Relaxed crystal structures

InAsSe (Pnma), relaxed in vdW-DF-cx:
{"group": "Pnma", "cell": {"a": 7.396, "b": 3.901, "c": 10.733}, "sites": [["In", "4c", 0.1599, 0.25, 0.0914], ["As", "4c", 0.0124, 0.25, 0.4218], ["Se", "4c", 0.0587, 0.25, 0.8421]]}

Ca2Si (Pnma), relaxed in vdW-DF-cx:
{"group": "Pnma", "cell": {"a": 7.446, "b": 4.795, "c": 8.941}, "sites": [["Ca", "4c", 0.0195, 0.25, 0.1825], ["Ca", "4c", 0.1584, 0.25, 0.5744], ["Si", "4c", 0.2517, 0.25, 0.8957]]}

LiSrAs (Pnma), relaxed in vdW-DF-cx:
{"group": "Pnma", "cell": {"a": 7.562, "b": 4.499, "c": 8.032}, "sites": [["Li", "4c", 0.1535, 0.25, 0.0714], ["Sr", "4c", 0.008, 0.25, 0.7026], ["As", "4c", 0.2772, 0.25, 0.404]]}

DyAsTe (Pnma), relaxed in vdW-DF-cx:
{"group": "Pnma", "cell": {"a": 7.438, "b": 4.019, "c": 9.787}, "sites": [["Dy", "4c", 0.2324, 0.25, 0.1589], ["As", "4c", 0.0994, 0.25, 0.4603], ["Te", "4c", 0.0849, 0.25, 0.8526]]}

LiCaAs (Pnma), relaxed in vdW-DF-cx:
{"group": "Pnma", "cell": {"a": 7.179, "b": 4.279, "c": 7.882}, "sites": [["Li", "4c", 0.1473, 0.25, 0.068], ["Ca", "4c", 0.016, 0.25, 0.6956], ["As", "4c", 0.2672, 0.25, 0.3951]]}

BaCaSi (Pnma), relaxed in vdW-DF-cx:
{"group": "Pnma", "cell": {"a": 8.455, "b": 5.006, "c": 9.002}, "sites": [["Ba", "4c", 0.0264, 0.25, 0.1758], ["Ca", "4c", 0.1426, 0.25, 0.5751], ["Si", "4c", 0.2822, 0.25, 0.891]]}

SrCaSi (Pnma), relaxed in vdW-DF-cx:
{"group": "Pnma", "cell": {"a": 7.977, "b": 4.898, "c": 9.015}, "sites": [["Sr", "4c", 0.0212, 0.25, 0.1808], ["Ca", "4c", 0.1494, 0.25, 0.5744], ["Si", "4c", 0.2674, 0.25, 0.8948]]}

Cs2Se (Pnma), relaxed in vdW-DF-cx:
{"group": "Pnma", "cell": {"a": 8.65, "b": 5.487, "c": 10.707}, "sites": [["Cs", "4c", 0.0286, 0.25, 0.1779], ["Cs", "4c", 0.1505, 0.25, 0.5723], ["Se", "4c", 0.2425, 0.25, 0.8881]]}

KNaSe (Pnma), relaxed in vdW-DF-cx:
{"group": "Pnma", "cell": {"a": 8.051, "b": 4.81, "c": 8.701}, "sites": [["K", "4c", 0.0137, 0.25, 0.1844], ["Na", "4c", 0.1467, 0.25, 0.5744], ["Se", "4c", 0.2783, 0.25, 0.8935]]}

Rb2S (Pnma), relaxed in vdW-DF-cx:
{"group": "Pnma", "cell": {"a": 8.174, "b": 5.068, "c": 9.891}, "sites": [["Rb", "4c", 0.0241, 0.25, 0.1739], ["Rb", "4c", 0.1486, 0.25, 0.574], ["S", "4c", 0.2479, 0.25, 0.889]]}

NaLiTe (Pnma), relaxed in vdW-DF-cx:
{"group": "Pnma", "cell": {"a": 7.686, "b": 4.607, "c": 8.326}, "sites": [["Na", "4c", 0.0138, 0.25, 0.1856], ["Li", "4c", 0.1439, 0.25, 0.5713], ["Te", "4c", 0.2752, 0.25, 0.8926]]}

Na2S (Pnma), relaxed in vdW-DF-cx:
{"group": "Pnma", "cell": {"a": 7.139, "b": 4.32, "c": 8.392}, "sites": [["Na", "4c", 0.0238, 0.25, 0.1699], ["Na", "4c", 0.1462, 0.25, 0.572], ["S", "4c", 0.2537, 0.25, 0.8863]]}
